Relaxed structures: amorphous SiO2/HfO2 with an oxide layer of 75% Nd and 25% Ti

Each slab has the added oxide between SiO2 below and HfO2 above. Learned potentials melted, quenched and relaxed it. DFT then relaxed only its middle, for up to 12 steps.

A slab (Hf24Nd6O109Si24Ti2), relaxed in r2SCAN:
165
Lattice="10.5 0 0 0 10.5 0 0 0 29" pbc="T T F"
O 0.666 5.363 5.144
O 9.705 2.914 5.226
O 2.442 7.147 5.513
O 4.953 0.424 5.584
O 10.183 0.298 5.653
O 7.594 1.298 5.664
O 0.193 8.203 5.75
O 2.316 9.972 5.75
Si 9.18 1.547 6.002
Si 10.303 4.247 5.959
O 4.221 5.457 5.992
Si 0.956 6.766 5.967
O 5.508 2.968 6.119
O 4.506 8.368 6.212
Si 0.749 9.684 6.216
Si 6.073 1.426 6.266
O 6.653 5.391 6.257
Si 3.874 9.891 6.287
O 9.153 5.271 6.418
Si 3.725 6.947 6.449
Si 5.353 4.503 6.636
O 0.578 3.699 7.28
Si 7.882 5.614 7.262
O 9.308 1.839 7.601
O 0.909 6.389 7.566
O 6.154 0.969 7.832
O 0.769 9.697 7.849
O 7.91 7.113 7.913
O 3.804 10.355 7.851
O 3.369 6.848 8.046
O 5.13 4.514 8.258
Si 10.492 2.656 8.376
O 7.689 4.542 8.484
Si 4.909 0.551 8.801
O 1.204 1.643 8.754
Si 2.011 6.292 8.752
Si 0.846 0.111 9.156
Si 6.308 4.596 9.339
O 2.21 4.819 9.45
Si 7.658 7.03 9.592
O 4.275 1.767 9.672
O 9.921 3.453 9.661
O 9.871 0.199 9.844
O 6.285 6.142 9.906
O 5.58 10.125 9.92
O 1.577 7.246 9.965
O 7.421 8.455 10.246
O 6.245 3.355 10.325
O 1.869 10.082 10.29
O 8.726 6.297 10.592
Si 4.921 2.599 10.925
Si 2.399 4.358 11.01
Si 6.656 9.667 11.015
Si 10.22 3.348 11.235
O 3.881 3.816 11.274
Si 9.402 0.5 11.362
O 1.322 3.213 11.446
Si 2.308 7.124 11.427
O 3.862 7.343 11.355
O 7.854 0.164 11.464
O 9.521 2.042 11.832
Si 1.617 9.808 11.86
O 2.012 5.606 11.982
Si 8.494 5.692 12.13
O 9.747 4.586 12.195
O 5.376 1.857 12.257
O 7.074 4.941 12.335
O 1.533 8.239 12.304
O 0.035 10.236 12.274
O 5.921 9.242 12.361
Nd 5.67 6.91 12.546
O 2.571 0.023 12.894
O 8.485 6.798 13.293
Nd 4.769 0.211 13.903
Nd 6.18 3.479 14.083
O 4.611 5.516 14.063
O 4.151 2.424 14.64
O 8.505 3.087 14.591
Nd 0.118 3.906 14.57
Nd 0.797 10.1 14.679
O 5.623 7.892 14.787
O 1.162 1.923 14.865
O 6.502 1.259 15.065
O 9.21 10.484 15.132
O 0.134 7.75 15.262
Ti 4.655 6.573 15.502
O 2.813 7.327 15.499
Nd 8.27 7.145 15.608
O 2.971 0.061 15.709
Hf 8.309 1.512 15.85
Hf 2.784 2.252 15.94
O 6.383 5.531 15.985
O 9.589 5.219 16.078
O 2.11 4.133 16.166
Si 1.39 7.489 16.212
O 9.897 2.553 17.154
O 1.328 8.861 17.232
O 4.277 6.111 17.503
O 1.194 6.478 17.466
O 7.405 8.457 17.478
O 7.719 0.701 17.636
O 7.571 3.376 17.558
O 4.398 3.584 17.628
Hf 2.926 10.093 17.638
Ti 9.405 4.328 17.659
O 4.501 8.795 17.682
O 4.544 0.867 17.77
Hf 6.161 4.851 17.886
O 2.015 1.393 17.978
Hf 2.59 4.837 18.017
O 8.221 5.851 18.148
Hf 6.164 10.09 18.122
O 0.662 4.313 18.434
Hf 0.569 2.349 19.116
Hf 7.949 2.035 19.23
Hf 4.545 2.328 19.227
Hf 4.397 7.413 19.182
Hf 7.794 7.489 19.173
Hf 1.081 7.711 19.152
O 6.039 6.282 19.356
O 9.67 1.04 19.507
O 2.638 6.376 19.513
O 9.672 8.24 19.523
O 6.17 0.992 19.634
O 2.725 3.424 19.634
O 2.581 9.031 19.573
O 6.072 3.579 19.661
O 9.309 3.589 19.673
O 6.121 8.801 19.714
O 0.845 2.403 21.331
O 4.348 2.4 21.326
O 7.847 2.404 21.325
O 0.854 7.653 21.312
O 4.348 7.652 21.323
O 7.847 7.654 21.316
O 0.853 4.928 21.515
O 4.351 4.928 21.516
O 7.851 4.931 21.514
O 0.852 10.183 21.509
O 4.353 10.179 21.522
O 7.849 10.182 21.517
Hf 2.602 3.813 21.809
Hf 6.101 3.814 21.805
Hf 9.6 3.816 21.81
Hf 2.6 9.065 21.801
Hf 6.101 9.066 21.807
Hf 9.601 9.069 21.795
Hf 0.85 1.148 22.911
Hf 4.351 1.151 22.911
Hf 7.851 1.153 22.909
Hf 0.854 6.405 22.899
Hf 4.352 6.399 22.906
Hf 7.852 6.404 22.901
O 2.597 0.002 23.33
O 6.103 0.003 23.337
O 9.603 0.005 23.327
O 2.6 2.445 23.285
O 6.098 2.445 23.28
O 9.594 2.449 23.287
O 2.603 5.255 23.331
O 6.102 5.253 23.329
O 9.603 5.259 23.329
O 2.595 7.697 23.276
O 6.104 7.694 23.279
O 9.602 7.699 23.266

A slab (Hf24Nd6O109Si24Ti2), relaxed in r2SCAN:
165
Lattice="10.5 0 0 0 10.5 0 0 0 30" pbc="T T F"
O 9.567 7.525 5.42
O 6.724 8.22 5.398
O 1.742 6.793 5.875
O 4.538 7.1 5.919
Si 8.147 7.855 6.188
Si 5.357 8.448 6.337
Si 0.199 6.823 6.398
O 7.968 3.675 6.568
O 10.166 5.298 6.647
Si 3.17 6.574 6.648
O 4.016 9.436 6.679
O 5.403 3.307 6.848
O 6.979 1.038 6.86
O 3.407 5.007 6.899
O 7.877 6.436 7.032
O 8.493 9.266 6.97
Si 6.842 2.643 7.196
Si 8.683 5.002 7.254
O 6.141 8.973 7.694
Si 7.304 10.127 7.681
Si 4.506 4.257 7.815
O 0.11 7.643 7.8
O 3.148 7.397 8.052
Si 3.329 9.028 8.127
O 1.824 9.548 8.377
O 5.345 5.358 8.728
O 6.963 2.756 8.806
O 3.683 3.305 8.826
O 8.854 4.557 8.827
Si 0.592 8.653 8.964
O 7.638 0.006 9.208
O 4.172 9.455 9.443
O 10.077 9.801 9.447
O 9.391 1.949 9.453
Si 8.34 3.19 9.538
Si 9.038 0.416 9.891
O 0.831 7.773 10.292
Si 5.399 5.76 10.352
Si 3.794 3.182 10.451
O 4.684 7.185 10.721
Si 4.246 8.759 10.901
O 4.451 1.775 10.969
O 2.267 3.239 10.972
O 4.621 4.479 11.022
O 6.897 5.897 10.992
O 7.952 3.354 11.083
O 8.837 0.415 11.482
O 1.286 5.646 11.626
O 5.38 9.707 11.643
O 9.312 6.787 11.699
Si 0.439 7.039 11.686
O 2.942 9.043 11.748
O 10.369 3.505 11.985
Si 1.371 4.087 11.999
Si 5.046 0.745 12.077
Si 7.877 6.257 12.271
Si 8.831 3.488 12.424
O 6.476 1.256 12.594
Si 8.011 0.822 12.802
O 0.891 7.869 13.005
O 8.298 4.855 13.126
O 4.028 0.734 13.389
O 8.621 2.217 13.399
O 7.136 7.15 13.361
O 2.017 3.801 13.461
Nd 1.97 9.904 13.563
O 8.141 10.009 13.747
O 10.487 0.482 14.424
O 0.323 5.639 14.403
Si 1.455 4.489 14.819
Nd 5.653 7.894 14.847
Si 9.396 9.872 14.793
O 2.945 8.157 14.873
Ti 1.315 7.219 14.952
O 10.233 8.511 15.123
Ti 4.422 1.205 15.213
O 4.726 2.902 15.43
O 2.56 5.539 15.379
O 5.781 0.156 15.655
O 0.615 3.501 15.742
Nd 8.973 5.053 15.785
O 2.818 0.634 16.037
O 7.672 3.159 16.026
O 5.938 6.02 16.23
O 8.627 10.038 16.232
Nd 9.658 1.948 16.69
O 8.63 7.057 16.713
O 1.044 7.289 16.771
Hf 5.927 3.587 16.939
O 6.198 8.489 16.934
O 0.507 10.335 17.17
Hf 9.951 8.502 17.336
Si 2.083 0.18 17.423
Nd 3.379 6.443 17.355
Hf 6.833 10.363 17.487
O 5.811 1.794 17.941
O 9.416 4.076 17.863
Hf 6.98 6.88 17.921
O 4.373 4.471 18.035
O 2.687 9.366 18.15
O 8.392 0.976 18.339
O 6.883 4.808 18.365
O 8.29 8.874 18.616
O 1.995 1.214 18.716
O 1.853 5.429 18.694
O 5.55 9.988 19.044
O 5.163 6.944 19.118
O 8.587 6.484 19.347
O 0.393 8.167 19.491
Hf 8.652 4.423 19.677
Nd 1.919 3.356 19.948
Hf 5.17 4.835 19.926
Hf 5.602 1.459 20.033
Hf 1.885 9.825 20.016
O 7.298 2.724 20.092
O 10.067 2.849 20.117
O 4.321 2.959 20.197
Hf 1.56 6.587 20.232
Hf 8.834 1.313 20.254
O 2.962 8.097 20.386
Hf 5.009 8.612 20.398
Hf 8.721 8.07 20.477
O 10.451 10.467 20.717
O 3.689 0.009 20.759
O 6.931 5.18 20.835
O 0.04 5.371 20.773
O 3.341 5.357 20.77
O 6.871 8.152 20.847
O 7.11 0.278 20.855
O 1.745 1.489 22.396
O 5.256 1.49 22.393
O 8.75 1.496 22.393
O 1.753 6.739 22.388
O 5.248 6.741 22.39
O 8.749 6.744 22.388
O 1.75 4.209 22.584
O 5.249 4.211 22.58
O 8.749 4.216 22.588
O 1.748 9.461 22.585
O 5.249 9.463 22.59
O 8.748 9.466 22.584
Hf 3.498 0.075 22.876
Hf 6.999 0.082 22.878
Hf 10.498 0.081 22.877
Hf 0.001 5.328 22.871
Hf 3.5 5.327 22.871
Hf 6.998 5.33 22.87
Hf 1.749 2.742 23.979
Hf 5.25 2.744 23.975
Hf 8.749 2.743 23.979
Hf 1.748 7.989 23.974
Hf 5.248 7.99 23.977
Hf 8.748 7.994 23.973
O 3.501 1.447 24.345
O 0.001 6.697 24.342
O 3.499 6.695 24.346
O 6.998 6.698 24.345
O 7.003 1.449 24.353
O 10.496 1.448 24.354
O 0 3.891 24.402
O 3.5 3.889 24.401
O 6.997 3.892 24.4
O 3.496 9.137 24.404
O 6.999 9.139 24.403
O 10.497 9.139 24.401

A slab (Hf24Nd6O109Si24Ti2), relaxed in r2SCAN:
165
Lattice="10.5 0 0 0 10.5 0 0 0 29" pbc="T T F"
O 8.241 4.316 5.117
O 5.349 4.508 5.249
O 0.232 5.026 5.236
O 10.277 2.437 5.638
O 2.716 5.594 5.65
O 0.695 7.567 5.707
Si 9.689 3.949 5.822
Si 6.854 4.629 5.932
O 0.072 10.287 5.885
O 8.18 1.117 6.079
Si 1.188 6.043 6.054
O 2.595 9.152 6.066
Si 3.985 4.705 6.175
O 5.634 1.477 6.298
Si 9.772 1.103 6.437
O 3.477 3.138 6.414
O 6.851 6.189 6.441
Si 0.996 9.025 6.373
O 5.046 8.304 6.878
Si 7.044 1.832 6.994
Si 4.295 1.884 7.111
O 6.988 3.467 7.083
Si 3.743 9.258 7.215
O 3.729 0.395 7.428
O 9.613 4.097 7.45
O 4.532 5.652 7.426
Si 5.669 6.847 7.381
O 0.929 5.877 7.665
O 0.747 9.041 7.984
O 9.845 1.242 8.088
O 7.288 1.22 8.49
O 4.702 2.615 8.495
Si 10.188 5.199 8.488
O 3.22 8.6 8.608
O 8.946 6.193 8.773
O 6.398 7.083 8.806
Si 1.747 8.561 9.223
Si 8.687 1.358 9.253
Si 7.824 7.098 9.554
O 3.266 4.658 9.69
O 8.062 8.704 9.665
Si 4.465 3.502 9.829
O 0.523 4.696 9.845
O 1.623 7.037 9.751
O 8.472 2.766 10.081
O 5.987 4.009 10.208
Si 1.964 5.511 10.237
O 9.063 0.377 10.482
O 1.696 9.616 10.469
O 4.055 2.482 10.983
Si 7.126 3.215 11.08
O 7.75 6.612 11.083
Si 8.686 9.364 11.052
O 10.062 8.458 11.311
O 2.212 5.777 11.807
Si 0.891 9.295 11.867
Nd 10.214 2.628 11.958
O 8.025 4.24 11.982
O 6.642 2.103 12.086
O 1.836 2.966 12.104
O 4.272 7.596 12.214
Si 3.379 2.76 12.437
Si 8.268 5.798 12.398
O 7.828 9.415 12.446
O 0.255 0.085 12.655
Si 2.864 7.013 12.662
O 1.717 8.189 12.755
O 9.784 5.843 12.855
O 4.148 4.11 13.088
Nd 5.999 8.329 13.376
O 7.206 6.347 13.531
O 3.762 1.691 13.58
O 10.195 3.225 13.985
O 3.009 6.251 14.144
Nd 6.005 2.305 14.378
Si 3.616 4.728 14.528
Nd 0.536 5.527 14.731
Nd 9.76 9.875 14.681
O 2.018 10.078 14.685
O 8.01 1.082 14.752
O 2.288 4.011 15.05
O 7.551 3.987 15.183
Hf 9.091 2.645 15.522
O 4.843 4.49 15.542
Nd 2.441 1.693 15.562
Hf 7.418 5.995 15.597
O 6.133 7.7 15.57
O 9.106 6.956 15.696
O 4.879 0.89 15.939
O 0.033 1.089 15.873
O 0.739 8.235 15.93
Si 2.121 9.122 15.951
O 3.424 8.231 16.133
O 10.092 4.255 16.316
O 1.935 10.202 17.238
Hf 4.987 7.724 17.311
O 6.361 5.889 17.363
O 3.667 2.537 17.527
O 6.218 2.617 17.513
O 0.985 5.951 17.544
O 8.925 2.257 17.577
O 3.826 6.035 17.638
O 9.306 9.554 17.561
Ti 5.059 1.027 17.727
Hf 10.22 7.591 17.663
O 0.975 2.647 17.789
Hf 5.02 4.275 17.774
O 8.998 5.94 17.86
O 4.581 9.653 17.943
Hf 10.479 0.839 17.986
Ti 10.452 4.371 18.125
O 6.656 7.987 18.718
O 6.668 0.615 18.837
O 1.369 8.044 18.869
Hf 7.647 2.531 19.074
Hf 7.563 6.129 19.142
Hf 2.446 6.196 19.067
Hf 7.919 9.549 19.132
Hf 2.815 9.629 19.09
Hf 2.448 2.598 19.188
O 6.564 4.336 19.289
O 1.395 0.735 19.437
O 1.366 4.428 19.439
O 3.922 0.956 19.533
O 9.17 4.082 19.543
O 3.892 4.246 19.526
O 9.128 0.78 19.605
O 3.83 7.786 19.558
O 9.102 7.811 19.568
O 2.734 2.558 21.222
O 7.983 2.551 21.223
O 2.732 6.052 21.222
O 7.982 6.055 21.222
O 2.732 9.551 21.221
O 7.982 9.554 21.223
O 0.013 2.552 21.418
O 5.261 2.553 21.42
O 0.011 6.048 21.419
O 5.261 6.054 21.417
O 0.009 9.551 21.419
O 5.262 9.553 21.419
Hf 4.15 0.802 21.703
Hf 9.398 0.802 21.704
Hf 4.147 4.303 21.705
Hf 9.398 4.3 21.705
Hf 4.147 7.804 21.704
Hf 9.397 7.8 21.704
Hf 1.486 2.552 22.808
Hf 6.735 2.552 22.809
Hf 1.485 6.049 22.808
Hf 6.734 6.053 22.807
Hf 1.484 9.55 22.805
Hf 6.736 9.552 22.809
O 0.34 0.802 23.231
O 2.782 0.804 23.174
O 5.59 0.802 23.234
O 8.032 0.805 23.18
O 0.338 4.3 23.235
O 2.781 4.305 23.18
O 5.588 4.304 23.232
O 8.029 4.303 23.177
O 0.341 7.8 23.229
O 2.782 7.802 23.179
O 5.59 7.805 23.231
O 8.033 7.803 23.18

A slab (Hf24Nd6O109Si24Ti2), relaxed in r2SCAN:
165
Lattice="10.5 0 0 0 10.5 0 0 0 29" pbc="T T F"
O 6.974 1.133 5.032
O 4.211 0.313 5.213
O 9.504 0.503 5.222
O 8.792 3.213 5.222
O 1.548 0.157 5.256
Si 8.408 1.641 5.621
O 10.424 8.464 5.75
Si 5.689 0.572 5.883
Si 2.854 0.858 5.929
O 9.564 5.928 5.87
Si 0.152 10.073 5.916
O 3.076 2.492 6.004
O 7.142 5.053 6.149
Si 8.686 4.574 6.167
O 6.045 9.573 6.377
Si 9.586 7.378 6.647
O 8.088 7.968 6.747
O 4.683 4.481 6.766
O 5.433 1.809 6.92
Si 4.251 2.934 7.065
Si 5.97 5.375 7.213
O 8.391 1.663 7.256
O 5.741 6.997 7.292
Si 6.633 8.383 7.29
O 2.651 0.529 7.539
O 0.504 2.255 7.594
O 0.215 10.229 7.551
O 9.149 4.119 7.661
Si 9.465 2.589 8.058
Si 1.196 0.878 8.173
O 10.138 7.206 8.181
O 3.826 2.789 8.605
O 6.43 4.784 8.649
O 6.766 9.087 8.732
O 2.199 7.196 9.021
Si 0.614 7.302 9.483
O 9.386 2.125 9.604
O 1.685 1.214 9.673
O 4.446 8.473 9.789
Si 2.834 2.442 9.882
Si 5.934 5.571 9.986
O 4.318 5.849 9.991
Si 3.429 7.239 10.065
Si 6.075 8.559 10.105
O 1.881 3.737 10.247
O 6.626 7.01 10.23
O 0.392 5.953 10.422
O 0.411 8.622 10.36
O 3.706 1.891 11.088
Si 9.624 2.209 11.188
Si 0.839 4.598 11.151
O 6.317 4.579 11.216
O 6.224 9.492 11.38
O 9.95 3.775 11.513
O 2.86 7.425 11.585
O 8.249 1.632 11.855
O 0.299 1.438 12.005
Nd 4.598 0.291 12.266
Nd 0.817 9.688 12.26
O 1.466 4.75 12.666
Si 5.924 4.927 12.723
O 6.157 6.522 12.98
O 4.42 4.497 13.149
O 9.378 8.822 13.129
O 6.125 1.822 13.28
Si 7.753 1.725 13.38
Nd 2.972 6.264 13.407
O 2.883 9.776 13.557
O 6.758 4.144 13.861
Nd 0.711 2.802 14.024
O 8.79 2.754 14.137
O 3.543 1.998 14.156
O 7.83 0.321 14.318
Si 8.391 9.23 14.259
Ti 5.005 2.902 14.522
Si 6.341 7.027 14.524
O 6.912 8.555 14.501
O 0.335 0.506 14.615
Ti 8.2 4.458 15.085
O 4.805 6.91 15.063
O 10.007 5.037 15.215
O 7.431 6.159 15.338
Nd 2.948 0.259 15.665
O 9.118 9.203 15.768
O 5.763 1.807 15.889
O 4.684 4.148 15.928
O 1.912 5.743 15.885
Si 10.23 10.477 16.013
O 1.667 2.375 16.105
Hf 6.884 0.239 16.471
Si 0.377 5.575 16.513
O 7.864 3.586 16.555
Hf 3.966 5.88 16.648
O 5.039 9.921 16.642
O 9.132 0.946 16.787
O 1.027 9.796 16.758
O 3.341 7.72 17.176
O 10.496 6.993 17.305
O 0.123 4.331 17.601
O 7.104 8.959 17.659
O 5.571 6.408 17.873
Hf 1.735 2.958 17.985
Nd 5.425 3.176 18.013
O 3.092 4.632 18.076
O 7.075 1.455 18.171
O 3.397 1.736 18.21
Hf 8.827 2.856 18.191
Hf 1.669 8.193 18.235
Hf 5.011 8.545 18.243
Hf 8.872 8.346 18.383
O 0.143 1.876 18.621
O 3.119 9.455 18.853
O 7.505 4.246 18.956
O 0.137 9.157 19.089
O 5.386 10.113 19.528
Hf 6.546 5.924 19.711
O 8.305 7.108 19.717
O 8.482 9.941 19.683
O 1.956 6.911 19.774
Hf 3.588 0.64 19.889
O 4.941 4.778 19.906
Hf 10.325 0.478 20.037
Hf 2.978 5.151 20.042
Hf 6.941 0.664 20.083
O 1.893 3.471 20.079
O 5.234 2.028 20.249
O 8.668 2.015 20.199
O 5.314 7.59 20.151
O 1.705 0.637 20.488
O 3.428 4.131 21.812
O 6.939 4.129 21.815
O 10.435 4.131 21.815
O 3.431 9.378 21.807
O 6.939 9.379 21.809
O 10.434 9.379 21.808
O 3.43 1.602 22.007
O 6.936 1.601 22.004
O 10.432 1.603 22.009
O 6.932 6.849 22.003
O 10.431 6.85 22.008
O 3.434 6.851 22.008
Hf 1.681 2.718 22.299
Hf 5.183 2.715 22.291
Hf 8.684 2.719 22.296
Hf 1.681 7.965 22.289
Hf 5.184 7.965 22.292
Hf 8.683 7.967 22.29
Hf 3.431 0.126 23.394
Hf 6.934 0.13 23.394
Hf 10.432 0.127 23.395
Hf 3.431 5.379 23.399
Hf 6.932 5.381 23.398
Hf 10.431 5.38 23.401
O 1.681 1.273 23.825
O 5.183 1.274 23.817
O 8.682 1.276 23.823
O 1.684 4.083 23.775
O 5.179 4.084 23.763
O 8.687 4.085 23.773
O 1.681 6.527 23.822
O 5.184 6.527 23.825
O 8.678 6.528 23.822
O 1.685 9.33 23.764
O 5.183 9.334 23.762
O 8.685 9.333 23.765

A slab (Hf24Nd6O109Si24Ti2), relaxed in r2SCAN:
165
Lattice="10.5 0 0 0 10.5 0 0 0 29" pbc="T T F"
O 3.003 5.303 5.194
O 2.218 7.992 5.227
O 0.328 6.162 5.427
O 0.389 10.054 5.464
O 3.948 2.685 5.747
Si 1.937 6.441 5.732
O 3.007 0.001 5.756
O 8.006 0.011 5.885
Si 4.059 4.326 6.04
O 5.602 4.932 5.974
O 9.13 8.247 5.953
Si 1.809 9.397 5.989
O 8.254 5.712 6.191
Si 9.46 9.825 6.248
Si 9.542 6.713 6.305
Si 3.913 1.186 6.466
O 5.473 0.71 6.622
Si 6.841 5.403 6.971
Si 6.946 0.243 7.128
O 2.064 6.485 7.357
O 3.537 4.511 7.52
O 1.465 8.93 7.552
O 9.767 10.467 7.738
O 6.519 6.773 7.794
O 10.076 6.903 7.831
O 3.166 1.264 7.912
O 7.048 4.171 8.026
O 6.835 9.361 7.998
O 7.665 1.368 8.079
Si 1.074 7.456 8.192
Si 9.141 1.09 8.754
Si 6.793 7.977 8.853
O 10.055 2.446 8.989
O 5.041 2.387 9.132
Si 3.799 5.102 9.055
Si 3.344 2.301 9.195
Si 6.143 3.611 9.241
O 5.33 4.971 9.576
O 3.459 6.601 9.556
O 8.2 7.921 9.64
O 3.133 3.836 9.786
O 1.04 7.191 9.761
O 1.934 1.852 9.928
O 0.73 4.451 10.016
O 5.687 7.786 9.977
Si 0.639 2.843 10.153
O 8.812 0.552 10.279
O 7.105 3.298 10.499
Si 0.564 5.926 10.713
Si 4.264 7.51 10.674
O 9.437 5.974 10.937
O 3.864 9.102 10.928
Si 8.71 7.414 11.095
O 6.408 10.282 11.078
Si 7.853 0.392 11.554
O 9.911 8.364 11.642
O 4.109 1.116 11.698
O 0.182 2.456 11.688
Si 4.88 10.137 11.692
O 1.405 6.106 12.034
Si 6.804 3.127 12.063
O 4.31 6.718 12.08
O 7.536 7.422 12.174
O 7.37 1.685 12.463
O 5.225 3.364 12.463
O 2.547 3.133 12.707
Si 3.975 2.324 12.802
O 8.642 10.171 12.807
O 7.58 4.256 12.93
Si 0.959 2.81 13.078
Si 9.969 9.115 13.064
O 5.043 9.701 13.217
Nd 6.141 6.174 13.277
O 0.933 9.586 13.416
O 0.284 4.227 13.58
Nd 2.471 5.933 13.918
Ti 9.056 4.276 14.141
O 0.733 1.761 14.262
O 4.066 1.794 14.309
O 9.323 8.318 14.372
Nd 2.947 9.914 14.533
Nd 6.92 9.686 14.643
O 3.508 7.744 15.041
O 4.793 5.255 15.149
O 6.346 7.576 15.074
O 8.664 5.7 15.182
O 8.839 2.977 15.275
O 0.924 6.706 15.568
O 2.229 4.306 15.653
Ti 9.76 7.197 15.794
O 4.98 10.176 15.928
O 8.591 0.174 16.03
Hf 10.2 1.358 16.007
Nd 4.157 3.135 16.223
Hf 4.891 6.874 16.249
O 1.374 0.063 16.258
Nd 8.054 4.523 17.316
Hf 1.525 5.131 17.265
O 9.335 8.23 17.271
O 10.375 2.836 17.44
O 6.162 3.23 17.401
O 3.124 6.396 17.527
O 10.109 5.842 17.609
O 6.418 6.171 17.567
O 3.382 1.251 17.727
O 6.751 0.803 17.913
Hf 4.992 10.331 17.858
O 6.318 8.782 18.026
O 10.131 0.389 18.071
Hf 8.265 9.949 18.104
Hf 1.696 10.305 18.182
O 2.463 3.751 18.309
O 3.436 9.107 18.408
O 1.08 8.578 19.036
O 8.332 3.286 19.237
Hf 9.973 7.25 19.166
Hf 9.924 2.044 19.293
Hf 6.524 2.345 19.27
Hf 6.689 7.214 19.268
Hf 2.92 7.343 19.306
Hf 3.346 2.428 19.456
O 8.398 8.556 19.561
O 1.431 1.177 19.728
O 4.931 3.483 19.71
O 8.314 6.027 19.703
O 1.31 6.113 19.706
O 8.372 0.807 19.805
O 4.877 0.87 19.789
O 4.79 6.65 19.79
O 3.084 2.083 21.446
O 6.581 2.083 21.442
O 10.082 2.085 21.443
O 3.085 7.33 21.429
O 6.588 7.334 21.428
O 10.091 7.331 21.427
O 3.088 4.801 21.629
O 6.586 4.804 21.621
O 10.086 4.803 21.627
O 3.086 10.056 21.633
O 6.585 10.057 21.637
O 10.088 10.057 21.631
Hf 1.336 0.672 21.925
Hf 4.835 0.673 21.929
Hf 8.337 0.673 21.926
Hf 1.338 5.918 21.909
Hf 4.837 5.92 21.908
Hf 8.337 5.921 21.907
Hf 3.087 3.336 23.027
Hf 6.585 3.339 23.023
Hf 10.084 3.337 23.025
Hf 3.086 8.579 23.017
Hf 6.587 8.582 23.019
Hf 10.088 8.58 23.015
O 1.332 2.038 23.4
O 4.837 2.041 23.403
O 8.334 2.043 23.398
O 1.336 4.481 23.443
O 4.838 4.485 23.443
O 8.333 4.487 23.441
O 1.336 7.282 23.385
O 4.84 7.288 23.38
O 8.339 7.288 23.38
O 1.336 9.725 23.447
O 8.339 9.729 23.447
O 4.833 9.728 23.452
